Relaxed structures: P63mc AlN(10-10) on P63/mmc Na3P(10-11)

6 cells of AlN(10-10) on 2 of Na3P(10-11), with [0001] along [1-210]; the film is strained by +4.4% and −1.5% in the plane and −1.0% along its normal. The learned potential PET-MAD placed the film on the substrate, for up to three pairs of terminations. DFT then relaxed up to 6 Å on each side of the interface, with the rest of the substrate held and the rest of the film rigid, and the same atoms of each slab alone.

The interface (84 Al, 84 N, 72 Na and 24 P atoms), relaxed in r2SCAN+rVV10:
264
Lattice="4.8991 0 0 0 19.4209 0 0 0 53.76" pbc="T T F"
Na 4.896 2.688 6.782
Na 2.446 12.399 6.782
Na 2.453 9.406 7.42
Na 0.004 19.117 7.42
Na 4.895 6.538 7.462
Na 2.445 16.248 7.462
P 2.446 1.66 8.031
P 4.896 11.37 8.031
P 2.447 6.959 8.815
P 4.896 16.669 8.815
Na 2.446 4.211 9.497
Na 0.005 8.898 9.534
Na 4.896 13.921 9.497
Na 2.454 18.609 9.534
Na 4.899 1.968 9.645
Na 2.449 11.679 9.645
Na 4.897 6.077 10.65
Na 2.447 15.787 10.65
Na 2.45 8.084 11.381
Na 0 17.794 11.381
Na 2.449 1.813 11.478
Na 0 11.523 11.478
P 4.898 3.562 11.98
P 2.448 13.272 11.98
P 0 8.806 12.581
P 2.45 18.516 12.581
Na 0 1.037 13.21
Na 2.45 4.26 13.217
Na 2.45 10.747 13.21
Na 0 13.97 13.217
Na 0 6.201 13.846
Na 2.45 15.911 13.846
Na 2.45 8.101 14.496
Na 0 17.811 14.496
Na 2.45 0.331 15.125
Na 0 3.554 15.132
Na 0 10.042 15.125
Na 2.45 13.265 15.132
P 2.45 5.495 15.761
P 0 15.206 15.761
P 0 0.949 16.397
P 2.45 10.66 16.397
Na 2.45 2.89 17.026
Na 0 6.113 17.033
Na 0 12.601 17.026
Na 2.45 15.824 17.033
Na 2.45 8.055 17.663
Na 0 17.765 17.663
Na 2.45 0.244 18.312
Na 0 9.954 18.312
Na 0 2.185 18.941
Na 2.45 5.408 18.948
Na 2.45 11.896 18.941
Na 0 15.118 18.948
P 0 7.349 19.577
P 2.45 17.06 19.577
P 2.45 2.803 20.213
P 0 12.513 20.213
Na 0 4.744 20.843
Na 2.45 7.967 20.849
Na 2.45 14.454 20.843
Na 0 17.678 20.849
Na 2.45 0.198 21.479
Na 0 9.908 21.479
Na 0 2.098 22.128
Na 2.45 11.808 22.128
Na 2.45 4.039 22.758
Na 0 7.262 22.764
Na 0 13.749 22.758
Na 2.45 16.972 22.764
P 2.45 9.203 23.394
P 0 18.913 23.394
P 4.833 4.696 23.939
P 2.519 14.395 23.931
Na 2.184 6.423 24.447
Na 0.317 16.165 24.466
Na 0.049 10.078 24.711
Na 2.379 0.294 24.762
Na 4.642 2.218 25.325
Na 2.724 11.951 25.353
Na 4.382 6.548 26.015
Na 3.032 16.216 26.008
Na 2.091 9.011 26.319
Na 0.25 18.752 26.432
Na 1.638 4.137 26.574
Na 0.81 13.833 26.577
P 1.519 1.458 27.496
P 0.989 11.162 27.498
P 1.582 6.752 27.712
P 0.942 16.438 27.675
Na 3.913 2.278 28.433
Na 4.085 8.816 28.412
Na 3.47 11.96 28.473
Na 3.013 18.534 28.504
Na 3.935 5.625 28.554
Na 3.435 15.352 28.599
Al 0.95 0.8 30.207
Al 1.032 7.211 30.212
Al 0.924 10.525 30.199
Al 0.845 16.91 30.184
N 4.011 0.761 30.315
N 4.049 4 30.308
N 3.983 10.478 30.331
N 3.94 13.713 30.319
N 4.076 7.233 30.352
N 3.917 16.936 30.381
Al 0.951 4 30.532
Al 0.843 13.71 30.506
N 1.565 8.878 31.006
N 1.534 18.566 30.979
N 1.578 2.372 31.12
Al 3.476 2.358 31.14
N 1.605 5.618 31.133
Al 3.471 8.854 31.119
N 1.534 12.097 31.104
N 1.507 15.329 31.107
Al 3.454 18.57 31.143
Al 3.501 5.648 31.169
Al 3.436 12.067 31.163
Al 3.406 15.35 31.201
Al 0.997 2.361 32.947
Al 0.992 8.86 32.859
Al 0.978 12.072 32.943
Al 0.967 15.349 32.944
Al 0.984 18.569 32.856
N 4.005 2.383 32.963
Al 1.007 5.643 32.952
N 4.016 5.617 32.982
N 3.999 8.858 32.952
N 3.986 12.093 32.971
N 3.978 15.324 32.992
N 3.991 18.574 32.959
N 1.55 0.747 33.759
Al 3.449 0.761 33.791
N 1.553 3.998 33.767
Al 3.453 3.999 33.794
N 1.557 7.258 33.761
Al 3.456 7.25 33.789
N 1.546 10.463 33.76
Al 3.445 10.462 33.789
N 1.534 13.71 33.763
Al 3.433 13.705 33.803
N 1.54 16.965 33.754
Al 3.439 16.962 33.792
Al 0.995 0.765 35.581
N 3.996 0.764 35.596
Al 0.995 4.002 35.581
N 3.996 4.001 35.596
Al 0.995 7.238 35.581
N 3.996 7.238 35.596
Al 0.995 10.475 35.581
N 3.996 10.475 35.596
Al 0.995 13.712 35.581
N 3.996 13.711 35.596
Al 0.995 16.949 35.581
N 3.996 16.948 35.596
N 1.546 2.383 36.433
Al 3.443 2.383 36.448
N 1.546 5.62 36.433
Al 3.443 5.62 36.448
N 1.546 8.857 36.433
Al 3.443 8.856 36.448
N 1.546 12.094 36.433
Al 3.443 12.093 36.448
N 1.546 15.331 36.433
Al 3.443 15.33 36.448
N 1.546 18.567 36.433
Al 3.443 18.567 36.448
Al 0.995 2.383 38.24
Al 0.995 5.62 38.24
Al 0.995 8.857 38.24
Al 0.995 12.094 38.24
Al 0.995 15.33 38.24
Al 0.995 18.567 38.24
N 3.996 2.383 38.255
N 3.996 5.619 38.255
N 3.996 8.856 38.255
N 3.996 12.093 38.255
N 3.996 15.33 38.255
N 3.996 18.567 38.255
N 1.546 0.765 39.093
Al 3.443 0.764 39.108
N 1.546 4.002 39.093
Al 3.443 4.001 39.108
N 1.546 7.239 39.093
Al 3.443 7.238 39.108
N 1.546 10.476 39.093
Al 3.443 10.475 39.108
N 1.546 13.712 39.093
Al 3.443 13.712 39.108
N 1.546 16.949 39.093
Al 3.443 16.948 39.108
Al 0.995 0.765 40.899
N 3.996 0.764 40.914
Al 0.995 4.002 40.899
N 3.996 4.001 40.914
Al 0.995 7.238 40.899
N 3.996 7.238 40.914
Al 0.995 10.475 40.899
N 3.996 10.475 40.914
Al 0.995 13.712 40.899
N 3.996 13.711 40.914
Al 0.995 16.949 40.899
N 3.996 16.948 40.914
N 1.546 2.383 41.752
Al 3.443 2.383 41.767
N 1.546 5.62 41.752
Al 3.443 5.62 41.767
N 1.546 8.857 41.752
Al 3.443 8.856 41.767
N 1.546 12.094 41.752
Al 3.443 12.093 41.767
N 1.546 15.331 41.752
Al 3.443 15.33 41.767
N 1.546 18.567 41.752
Al 3.443 18.567 41.767
Al 1.01 2.383 43.567
N 4.004 2.383 43.579
Al 1.01 5.62 43.567
N 4.004 5.62 43.579
Al 1.01 8.857 43.567
N 4.004 8.857 43.579
Al 1.01 12.094 43.567
N 4.004 12.094 43.579
Al 1.01 15.331 43.567
N 4.004 15.33 43.579
Al 1.01 18.567 43.567
N 4.004 18.567 43.579
N 1.548 0.765 44.401
Al 3.435 0.765 44.382
N 1.548 4.002 44.401
Al 3.435 4.002 44.382
N 1.548 7.239 44.401
Al 3.435 7.239 44.382
N 1.548 10.475 44.401
Al 3.435 10.475 44.382
N 1.548 13.712 44.401
Al 3.435 13.712 44.382
N 1.548 16.949 44.401
Al 3.435 16.949 44.382
N 4.026 0.765 46.241
N 4.026 4.002 46.241
N 4.026 7.239 46.241
N 4.026 10.475 46.241
N 4.026 13.712 46.241
N 4.026 16.949 46.241
Al 1.027 0.762 46.284
Al 1.027 3.999 46.284
Al 1.027 7.236 46.284
Al 1.027 10.473 46.284
Al 1.027 13.71 46.284
Al 1.027 16.947 46.284
Al 3.337 2.383 46.823
Al 3.337 5.62 46.823
Al 3.337 8.857 46.823
Al 3.337 12.094 46.823
Al 3.337 15.33 46.823
Al 3.337 18.567 46.823
N 1.574 2.38 46.996
N 1.574 5.617 46.996
N 1.574 8.854 46.996
N 1.574 12.09 46.996
N 1.574 15.327 46.996
N 1.574 18.564 46.996

The strained slab of P63mc AlN(10-10) alone (84 Al and 84 N atoms), relaxed in r2SCAN+rVV10:
168
Lattice="4.8991 0 0 0 19.4209 0 0 0 30.24" pbc="T T F"
N 4.027 0.765 6.799
N 4.027 4.002 6.799
N 4.027 7.239 6.799
N 4.027 10.476 6.799
N 4.027 13.713 6.799
N 4.027 16.95 6.799
Al 0.89 0.765 6.969
Al 0.89 4.002 6.969
Al 0.89 7.239 6.969
Al 0.89 10.476 6.969
Al 0.89 13.713 6.969
Al 0.89 16.95 6.969
Al 3.48 2.384 7.506
Al 3.48 5.621 7.506
Al 3.48 8.857 7.506
Al 3.48 12.094 7.506
Al 3.48 15.331 7.506
Al 3.48 18.568 7.506
N 1.58 2.384 7.558
N 1.58 5.621 7.558
N 1.58 8.857 7.558
N 1.58 12.094 7.558
N 1.58 15.331 7.558
N 1.58 18.568 7.558
Al 0.989 2.384 9.406
N 4.002 2.384 9.394
Al 0.989 5.621 9.406
N 4.002 5.621 9.394
Al 0.989 8.858 9.406
N 4.002 8.857 9.394
Al 0.989 12.095 9.406
N 4.002 12.094 9.394
Al 0.989 15.331 9.406
N 4.002 15.331 9.394
Al 0.989 18.568 9.406
N 4.002 18.568 9.394
N 1.556 0.766 10.215
Al 3.461 0.765 10.222
N 1.556 4.003 10.215
Al 3.461 4.002 10.221
N 1.556 7.239 10.215
Al 3.461 7.239 10.222
N 1.556 10.476 10.215
Al 3.461 10.476 10.222
N 1.556 13.713 10.215
Al 3.461 13.713 10.221
N 1.556 16.95 10.215
Al 3.461 16.95 10.222
Al 0.999 0.766 12.026
N 4 0.765 12.041
Al 0.999 4.003 12.026
N 4 4.002 12.041
Al 0.999 7.239 12.026
N 4 7.239 12.041
Al 0.999 10.476 12.026
N 4 10.476 12.041
Al 0.999 13.713 12.026
N 4 13.713 12.041
Al 0.999 16.95 12.026
N 4 16.949 12.041
N 1.55 2.385 12.879
Al 3.448 2.384 12.894
N 1.55 5.621 12.879
Al 3.448 5.621 12.894
N 1.55 8.858 12.879
Al 3.448 8.858 12.894
N 1.55 12.095 12.879
Al 3.448 12.094 12.894
N 1.55 15.332 12.879
Al 3.448 15.331 12.894
N 1.55 18.569 12.879
Al 3.448 18.568 12.894
Al 0.999 2.384 14.686
N 4 2.384 14.701
Al 0.999 5.621 14.686
N 4 5.621 14.701
Al 0.999 8.858 14.686
N 4 8.857 14.701
Al 0.999 12.095 14.686
N 4 12.094 14.701
Al 0.999 15.331 14.686
N 4 15.331 14.701
Al 0.999 18.568 14.686
N 4 18.568 14.701
N 1.55 0.766 15.538
N 1.55 4.003 15.538
N 1.55 7.24 15.538
N 1.55 10.477 15.538
N 1.55 13.713 15.538
N 1.55 16.95 15.538
Al 3.448 0.766 15.554
Al 3.448 4.002 15.554
Al 3.448 7.239 15.554
Al 3.448 10.476 15.554
Al 3.448 13.713 15.554
Al 3.448 16.95 15.554
Al 0.999 0.766 17.345
Al 0.999 4.003 17.345
Al 0.999 7.239 17.345
Al 0.999 10.476 17.345
Al 0.999 13.713 17.345
Al 0.999 16.95 17.345
N 4 0.765 17.36
N 4 4.002 17.36
N 4 7.239 17.36
N 4 10.476 17.36
N 4 13.713 17.36
N 4 16.949 17.36
N 1.55 2.385 18.198
Al 3.448 2.384 18.213
N 1.55 5.621 18.198
Al 3.448 5.621 18.213
N 1.55 8.858 18.198
Al 3.448 8.858 18.213
N 1.55 12.095 18.198
Al 3.448 12.094 18.213
N 1.55 15.332 18.198
Al 3.448 15.331 18.213
N 1.55 18.569 18.198
Al 3.448 18.568 18.213
Al 1.014 2.385 20.012
N 4.008 2.384 20.025
Al 1.014 5.621 20.012
N 4.008 5.621 20.025
Al 1.014 8.858 20.012
N 4.008 8.858 20.025
Al 1.014 12.095 20.012
N 4.008 12.095 20.025
Al 1.014 15.332 20.012
N 4.008 15.332 20.025
Al 1.014 18.569 20.012
N 4.008 18.568 20.025
N 1.552 0.766 20.846
Al 3.439 0.766 20.828
N 1.552 4.003 20.846
Al 3.439 4.003 20.828
N 1.552 7.24 20.846
Al 3.439 7.24 20.828
N 1.552 10.476 20.846
Al 3.439 10.477 20.828
N 1.552 13.713 20.846
Al 3.439 13.713 20.828
N 1.552 16.95 20.846
Al 3.439 16.95 20.828
Al 1.031 0.764 22.73
N 4.03 0.766 22.687
Al 1.031 4 22.73
N 4.03 4.003 22.687
Al 1.031 7.237 22.73
N 4.03 7.24 22.687
Al 1.031 10.474 22.73
N 4.03 10.476 22.687
Al 1.031 13.711 22.73
N 4.03 13.713 22.687
Al 1.031 16.948 22.73
N 4.03 16.95 22.687
Al 3.341 2.384 23.269
Al 3.341 5.621 23.269
Al 3.341 8.858 23.269
Al 3.341 12.095 23.269
Al 3.341 15.332 23.269
Al 3.341 18.568 23.269
N 1.578 2.381 23.442
N 1.578 5.618 23.442
N 1.578 8.855 23.442
N 1.578 12.091 23.442
N 1.578 15.328 23.442
N 1.578 18.565 23.442

The interface (84 Al, 84 N, 72 Na and 24 P atoms), relaxed in r2SCAN+rVV10:
264
Lattice="4.8991 0 0 0 19.4209 0 0 0 53.76" pbc="T T F"
Na 2.457 4.201 6.917
Na 0.008 13.911 6.917
Na 4.898 6.991 7.054
Na 2.448 16.701 7.054
Na 0 0.282 7.2
Na 2.449 9.992 7.2
P 2.448 1.697 8.062
P 4.898 11.407 8.062
P 2.449 6.852 8.424
P 4.898 16.563 8.424
Na 4.898 2.505 9.141
Na 2.449 12.215 9.141
Na 0.007 8.966 9.317
Na 2.457 18.677 9.317
Na 2.446 4.316 9.921
Na 4.896 14.027 9.921
Na 4.896 6.175 10.29
Na 2.447 15.886 10.29
Na 2.45 8.136 11.05
Na 0.001 17.847 11.05
Na 2.447 1.69 11.091
Na 4.897 11.4 11.091
P 4.898 3.682 11.735
P 2.448 13.392 11.735
P 0 8.806 12.325
P 2.45 18.516 12.325
Na 0 1.037 12.955
Na 2.45 4.26 12.961
Na 2.45 10.747 12.955
Na 0 13.97 12.961
Na 0 6.201 13.591
Na 2.45 15.911 13.591
Na 2.45 8.101 14.24
Na 0 17.811 14.24
Na 2.45 0.331 14.87
Na 0 3.554 14.876
Na 0 10.042 14.87
Na 2.45 13.265 14.876
P 2.45 5.495 15.506
P 0 15.206 15.506
P 0 0.949 16.142
P 2.45 10.66 16.142
Na 2.45 2.89 16.771
Na 0 6.113 16.778
Na 0 12.601 16.771
Na 2.45 15.824 16.778
Na 2.45 8.055 17.407
Na 0 17.765 17.407
Na 2.45 0.244 18.057
Na 0 9.954 18.057
Na 0 2.185 18.686
Na 2.45 5.408 18.693
Na 2.45 11.896 18.686
Na 0 15.118 18.693
P 0 7.349 19.322
P 2.45 17.06 19.322
P 2.45 2.803 19.958
P 0 12.513 19.958
Na 0 4.744 20.587
Na 2.45 7.967 20.594
Na 2.45 14.454 20.587
Na 0 17.678 20.594
Na 2.45 0.198 21.224
Na 0 9.908 21.224
Na 0 2.098 21.873
Na 2.45 11.808 21.873
Na 2.45 4.039 22.502
Na 0 7.262 22.509
Na 0 13.749 22.502
Na 2.45 16.972 22.509
P 2.45 9.203 23.138
P 0 18.913 23.138
P 4.838 4.614 23.636
P 2.502 14.33 23.634
Na 0.357 16.303 24.347
Na 2.147 6.596 24.359
Na 2.407 0.191 24.457
Na 0.041 9.829 24.49
Na 4.626 2.046 25.108
Na 2.706 11.757 25.054
Na 1.75 3.954 25.819
Na 0.691 13.643 25.898
Na 4.311 5.836 26.035
Na 3.103 15.622 25.974
Na 1.757 8.841 26.782
Na 0.753 18.554 26.806
P 1.298 1.798 27.458
P 1.66 6.184 27.534
P 1.304 11.492 27.483
P 0.896 15.886 27.526
Na 3.689 0.894 28.324
Na 3.55 3.891 28.312
Na 3.786 10.603 28.31
Na 3.335 13.62 28.318
Na 4.037 7.233 28.411
Na 3.374 16.911 28.468
Al 0.976 2.352 30.055
Al 1.034 5.652 30.071
Al 0.929 12.068 30.051
Al 0.862 15.375 30.056
N 4.032 2.387 30.203
N 4.084 5.629 30.207
N 4.036 8.868 30.174
N 3.985 12.106 30.201
N 3.93 15.344 30.243
N 3.976 18.576 30.177
Al 0.937 8.873 30.416
Al 0.876 18.579 30.4
N 1.604 3.998 30.871
N 1.521 13.723 30.856
N 1.563 0.773 30.987
Al 3.461 0.801 31.027
Al 3.515 4.013 31.003
N 1.598 7.248 30.998
Al 3.494 7.217 31.026
N 1.568 10.499 30.994
Al 3.465 10.512 31.023
Al 3.435 13.719 31.015
N 1.531 16.956 30.981
Al 3.432 16.934 31.066
Al 1.017 4.009 32.73
Al 0.981 13.718 32.725
Al 0.998 0.798 32.816
N 4.006 0.773 32.841
N 4.022 4.01 32.827
Al 1.012 7.223 32.82
N 4.02 7.249 32.843
Al 0.997 10.509 32.82
N 4.006 10.482 32.839
N 3.989 13.716 32.831
Al 0.985 16.937 32.819
N 3.994 16.964 32.859
N 1.564 2.407 33.632
N 1.569 5.61 33.632
N 1.557 8.867 33.637
N 1.552 12.122 33.632
N 1.547 15.322 33.627
N 1.549 18.577 33.635
Al 3.462 2.402 33.661
Al 3.468 5.619 33.66
Al 3.458 8.865 33.666
Al 3.451 12.108 33.663
Al 3.447 15.326 33.665
Al 3.448 18.583 33.673
Al 1.004 2.392 35.452
N 4.006 2.392 35.467
Al 1.004 5.629 35.452
N 4.006 5.629 35.467
Al 1.004 8.866 35.452
N 4.006 8.866 35.467
Al 1.004 12.103 35.452
N 4.006 12.102 35.467
Al 1.004 15.34 35.452
N 4.006 15.339 35.467
Al 1.004 18.576 35.452
N 4.006 18.576 35.467
N 1.556 0.774 36.305
Al 3.453 0.774 36.32
N 1.556 4.011 36.305
Al 3.453 4.011 36.32
N 1.556 7.248 36.305
Al 3.453 7.247 36.32
N 1.556 10.485 36.305
Al 3.453 10.484 36.32
N 1.556 13.722 36.305
Al 3.453 13.721 36.32
N 1.556 16.958 36.305
Al 3.453 16.958 36.32
Al 1.004 0.774 38.111
N 4.006 0.773 38.126
Al 1.004 4.011 38.111
N 4.006 4.01 38.126
Al 1.004 7.248 38.111
N 4.006 7.247 38.126
Al 1.004 10.484 38.111
N 4.006 10.484 38.126
Al 1.004 13.721 38.111
N 4.006 13.721 38.126
Al 1.004 16.958 38.111
N 4.006 16.957 38.126
N 1.556 2.393 38.964
Al 3.453 2.392 38.979
N 1.556 5.63 38.964
Al 3.453 5.629 38.979
N 1.556 8.866 38.964
Al 3.453 8.866 38.979
N 1.556 12.103 38.964
Al 3.453 12.102 38.979
N 1.556 15.34 38.964
Al 3.453 15.339 38.979
N 1.556 18.577 38.964
Al 3.453 18.576 38.979
Al 1.004 2.392 40.771
N 4.006 2.392 40.786
Al 1.004 5.629 40.771
N 4.006 5.629 40.786
Al 1.004 8.866 40.771
N 4.006 8.866 40.786
Al 1.004 12.103 40.771
N 4.006 12.102 40.786
Al 1.004 15.34 40.771
N 4.006 15.339 40.786
Al 1.004 18.576 40.771
N 4.006 18.576 40.786
N 1.556 0.774 41.623
Al 3.453 0.774 41.639
N 1.556 4.011 41.623
Al 3.453 4.011 41.639
N 1.556 7.248 41.623
Al 3.453 7.247 41.639
N 1.556 10.485 41.623
Al 3.453 10.484 41.639
N 1.556 13.722 41.623
Al 3.453 13.721 41.639
N 1.556 16.958 41.623
Al 3.453 16.958 41.639
Al 1.019 0.774 43.438
Al 1.019 4.011 43.438
Al 1.019 7.248 43.438
Al 1.019 10.485 43.438
Al 1.019 13.722 43.438
Al 1.019 16.958 43.438
N 4.013 0.774 43.45
N 4.013 4.011 43.45
N 4.013 7.248 43.45
N 4.013 10.485 43.45
N 4.013 13.721 43.45
N 4.013 16.958 43.45
N 1.558 2.393 44.272
Al 3.445 2.393 44.253
N 1.558 5.629 44.272
Al 3.445 5.63 44.253
N 1.558 8.866 44.272
Al 3.445 8.866 44.253
N 1.558 12.103 44.272
Al 3.445 12.103 44.253
N 1.558 15.34 44.272
Al 3.445 15.34 44.253
N 1.558 18.577 44.272
Al 3.445 18.577 44.253
N 4.035 2.393 46.113
N 4.035 5.629 46.113
N 4.035 8.866 46.113
N 4.035 12.103 46.113
N 4.035 15.34 46.113
N 4.035 18.577 46.113
Al 1.037 2.39 46.156
Al 1.037 5.627 46.156
Al 1.037 8.864 46.156
Al 1.037 12.101 46.156
Al 1.037 15.337 46.156
Al 1.037 18.574 46.156
Al 3.347 0.774 46.695
Al 3.347 4.011 46.695
Al 3.347 7.248 46.695
Al 3.347 10.485 46.695
Al 3.347 13.721 46.695
Al 3.347 16.958 46.695
N 1.584 0.771 46.868
N 1.584 4.008 46.868
N 1.584 7.244 46.868
N 1.584 10.481 46.868
N 1.584 13.718 46.868
N 1.584 16.955 46.868
